Crystal record: Hf2CoPd (Amm2)

Hf2CoPd was modelled from Hf2CoNi (Amm2; itself a constructed crystal) by replacing Ni by Pd.

Method
r2SCAN: meta-GGA DFT (VASP), gave the structure
PBEsol: plane-wave DFT (VASP), relaxed for itself
RPA@r2SCAN: random-phase approximation (VASP), at the r2SCAN geometry

Computing times, on virtual CPUs of a shared Intel Xeon server
Method | k-points | One run
r2SCAN (VASP) | 9×12×12 | not given
r2SCAN (GPAW) | 9×12×12 | 5.7 min on 8 CPUs
PBEsol (VASP) | 9×12×12 | not given
OFR2 (VASP) | 9×12×12 | not given
LAK (VASP) | 9×12×12 | not given
RPA@r2SCAN (VASP) | n/a | not given
One run is the wall time to compute the 4-atom cell from scratch, at fixed geometry with those k-points, plus any analysis of its bands, orbitals and charges, which differs between methods. The RPA's time for a cell covers about twenty starts of its program, on the primitive cell and several k-meshes, which count as one run.

The properties listed below are for a state with no moment on Co. The RPA's numerical error is about 5 meV per atom in a crystal with a clear gap and 15 in one without, or at times three times that, so it doesn't resolve smaller differences. Its formation energies count from magnetic elements whose own energies can be 0.1 to 0.2 eV per atom off. The density of states is a broadened average over interpolated bands, and can be 20% or more from the value at the Fermi level itself. The k-mesh alone can make changes of about 3% in the density of states, so its trend here is hardly resolved.

Properties
Formation energy (eV/atom): r2SCAN gives −0.477, PBEsol gives −0.537, RPA@r2SCAN gives −0.467
Volume per atom (Å³): r2SCAN gives 16.96, PBEsol gives 16.66
Density of states within 0.4 eV of E_F (states/eV per atom): r2SCAN gives 0.69, PBEsol gives 0.72

It has no band gap in r2SCAN, and the states at the Fermi level are mainly Hf d and Co d.

Stability
At 0 K, the machine-learned potential PET-OMat-S finds no imaginary vibration in a supercell of 64 atoms.

Structure
{"space_group": "Amm2 (No. 38)", "abc_angstrom": [4.216, 3.238, 9.939], "angles": [90, 90, 90], "sites": [["Co", "2a", 0, 0, 0.7341], ["Pd", "2b", 0.5, 0, 0.5563], ["Hf", "2a", 0, 0, 0.9929], ["Hf", "2b", 0.5, 0, 0.281]]}